Relaxed point defects in Sb2TeSe2 (R-3m)

Each is one defect in a periodic cell, named by the atoms that it adds and removes. Nearby atoms may have rearranged, and its site needn't be the most stable one. Unless it was free, the lattice is the bulk crystal's, which may come from another functional.

One interstitial S atom (SSb20Se20Te10, charge -2), loosely relaxed in r2SCAN+rVV10:
51
Lattice="10.2912 -3.565 0 -4.1165 2.3767 -9.8618 0 14.2599 0" pbc="T T T"
Te -0.119 9.522 -9.856
Sb 6.094 1.234 -7.89
Sb 2.078 1.303 -7.937
Sb -0.067 4.792 -7.917
S 6.09 7.023 -7.897
Sb 1.843 8.356 -7.924
Sb 4.14 11.818 -7.929
Sb -2.066 15.41 -7.948
Sb 0.064 11.949 -7.816
Sb 4.146 5.166 -7.632
Sb -2.277 8.71 -7.578
Se -2.083 3.581 -6.456
Se 4.081 0.034 -6.433
Se 1.951 3.613 -6.418
Se -0.132 7.165 -6.407
Se 2.076 10.765 -6.377
Se 6.164 10.908 -6.406
Se -0.034 14.276 -6.378
Se 6.031 3.686 -6.276
Se 3.446 7.199 -5.973
Se -1.566 10.649 -5.885
Sb 6.08 8.096 -5.669
Se -0.011 2.038 -3.834
Se 8.19 2.338 -3.8
Se 1.922 5.641 -3.772
Se 6.02 6.011 -3.657
Se 6.205 -1.123 -3.593
Se 4.085 2.388 -3.629
Se 0.171 9.42 -3.628
Se 2.046 13 -3.597
Se 8.175 9.506 -3.46
Se 4.176 9.63 -3.543
Sb -0.069 4.56 -2.37
Sb 1.997 1.173 -2.17
Sb 6.158 1.181 -2.17
Sb 8.31 4.624 -2.224
Sb 2.092 8.23 -2.219
Sb 8.191 -2.309 -2.107
Sb 4.007 4.722 -2.101
Sb 0.033 11.847 -2.057
Sb 4.011 11.838 -2.008
Sb 6.224 8.268 -1.844
Te -0.007 6.854 -0.641
Te 1.957 3.581 -0.163
Te 4.1 0.057 -0.088
Te 6.15 3.632 -0.124
Te 1.986 10.583 -0.121
Te -0.003 14.264 -0.076
Te 8.194 0.077 -0.013
Te 8.281 7.016 -0.032
Te 6.152 10.726 -0.038

One interstitial S atom (SSb20Se20Te10), loosely relaxed in r2SCAN+rVV10:
51
Lattice="10.2912 -3.565 0 -4.1165 2.3767 -9.8618 0 14.2599 0" pbc="T T T"
Te -0.009 9.525 -9.812
Te 4.116 9.497 -9.817
Te -2.05 13.034 -9.794
Te 2.051 13.037 -9.812
Te -4.011 16.548 -9.766
Sb 6.127 1.231 -7.924
Sb 0.013 4.773 -7.851
Sb 1.98 1.174 -7.83
Sb 4.092 4.706 -7.779
Sb 2.05 8.314 -7.789
Sb -2.068 8.355 -7.769
Sb -0.006 11.896 -7.757
Sb 4.041 11.863 -7.788
Sb 6.145 8.322 -7.739
Sb -2.065 15.428 -7.742
Se -2.042 3.71 -6.469
Se 3.942 0.064 -6.374
Se 2.01 3.594 -6.305
Se 6.117 3.573 -6.327
Se -0.016 7.145 -6.314
Se 4.08 7.108 -6.306
Se 2.056 10.663 -6.271
Se 6.171 10.671 -6.275
Se 0.028 14.245 -6.254
Se -2.086 10.704 -6.25
S 7.615 -1.183 -3.852
Se 5.399 -0.888 -3.92
Se 8.213 2.453 -3.559
Se 2.038 5.945 -3.557
Se 6.175 5.948 -3.577
Se 0.049 9.461 -3.575
Se 0.13 2.241 -3.45
Se 4.049 2.493 -3.524
Se 8.309 9.385 -3.532
Se 4.14 9.458 -3.54
Se 2.044 12.987 -3.524
Sb 6.049 1.29 -2.13
Sb 8.231 4.744 -2.086
Sb 4.11 4.832 -2.052
Sb -0.009 11.79 -2.051
Sb -0.046 4.764 -2.023
Sb 2.058 8.279 -2.045
Sb 6.189 8.297 -2.046
Sb 4.009 11.83 -2.048
Sb 8.418 -2.513 -1.934
Sb 2.113 1.168 -1.938
Te 6.176 3.575 -0.089
Te 4.128 -0.02 -0.009
Te 8.181 -0.024 -0.038
Te 2.032 3.597 -0.013
Te 10.273 3.557 -0.017

One interstitial S atom (SSb20Se20Te10), loosely relaxed in HSE06:
51
Lattice="10.2912 -3.565 0 -4.1165 2.3767 -9.8618 0 14.2599 0" pbc="T T T"
Te 0.033 2.356 -9.858
Te -0.003 9.529 -9.813
Te 4.12 9.489 -9.797
Te -2.03 13.032 -9.755
Te 2.077 13.031 -9.762
Te -4.023 16.551 -9.769
Sb 6.117 1.237 -7.971
Sb 0.016 4.738 -7.857
Sb 3.986 11.858 -7.851
Sb 1.99 1.131 -7.833
Sb 4.091 4.711 -7.776
Sb -2.046 8.383 -7.769
Sb 2.038 8.351 -7.784
Sb -0.001 11.925 -7.823
Sb -2.075 15.422 -7.812
Sb 6.131 8.34 -7.73
Se -2.006 3.709 -6.521
Se 3.964 0.041 -6.433
Se 6.095 3.585 -6.381
Se -0.026 7.178 -6.357
Se 2.027 3.628 -6.344
Se 4.082 7.103 -6.344
Se 2.084 10.641 -6.315
Se 6.244 10.592 -6.34
Se -2.065 10.659 -6.311
Se 0.073 14.215 -6.316
S 7.503 -1.253 -3.926
Se 5.357 -0.863 -3.833
Se 4.041 2.51 -3.467
Se 8.2 2.484 -3.49
Se 2.049 5.996 -3.511
Se 6.144 5.975 -3.521
Se 8.354 9.331 -3.499
Se 0.065 9.468 -3.525
Se 4.172 9.465 -3.485
Se 2.05 12.925 -3.465
Se 0.142 2.178 -3.411
Sb 8.221 4.724 -2.061
Sb 8.456 -2.458 -2.014
Sb 5.976 1.364 -2.045
Sb 4.103 4.868 -2.032
Sb 2.058 8.27 -2.047
Sb 6.203 8.284 -2.021
Sb -0.022 11.762 -2.036
Sb 3.978 11.827 -2.039
Sb 2.076 1.184 -1.859
Sb -0.068 4.833 -1.929
Te 8.204 -0.03 -0.061
Te 6.174 3.611 -0.101
Te -0.014 7.11 -0.076
Te 2.02 3.591 -0.032

One interstitial S atom (SSb20Se20Te10, charge -2), relaxed in HSE06:
51
Lattice="10.2912 -3.565 0 -4.1165 2.3767 -9.8618 0 14.2599 0" pbc="T T T"
Te 4.088 2.46 -9.829
Sb 2.072 1.335 -7.984
Sb 1.798 8.293 -7.984
Sb 4.127 11.782 -7.995
Sb 6.008 1.216 -7.902
Sb -0.011 4.711 -7.946
Sb -2.107 15.438 -7.904
S 6.093 6.96 -7.788
Sb 0.095 11.983 -7.819
Sb 4.195 5.217 -7.589
Sb -2.245 8.672 -7.531
Se 4.103 0.086 -6.495
Se -2.043 3.51 -6.525
Se -0.108 7.149 -6.46
Se 6.144 10.918 -6.481
Se 1.903 3.595 -6.447
Se 2.079 10.825 -6.447
Se -0.071 14.245 -6.417
Se 6.054 3.724 -6.266
Se 3.444 7.18 -5.978
Se -1.567 10.608 -5.88
Sb 6.091 8.001 -5.565
Se -0.012 2.029 -3.757
Se 8.24 2.401 -3.781
Se 1.948 5.641 -3.695
Se 6.267 -1.069 -3.568
Se 4.103 2.349 -3.578
Se 6.046 6.064 -3.644
Se 0.18 9.4 -3.645
Se 4.099 9.632 -3.573
Se 2.002 12.988 -3.561
Se 8.169 9.559 -3.423
Sb -0.031 4.633 -2.318
Sb 8.376 4.601 -2.3
Sb 1.971 1.184 -2.172
Sb 6.107 1.165 -2.174
Sb 2.097 8.268 -2.241
Sb 8.21 -2.28 -2.096
Sb 0.013 11.895 -2.073
Sb 3.971 4.689 -1.972
Sb 3.943 11.768 -2.017
Sb 6.256 8.261 -1.836
Te -0.014 6.9 -0.59
Te 1.932 3.577 -0.208
Te 1.984 10.58 -0.202
Te 0.012 0.02 -0.098
Te 4.131 0.042 -0.112
Te 6.169 3.652 -0.1
Te 4.004 7.118 -0.038
Te 8.252 7.054 -0.04
Te 6.117 10.741 -0.039
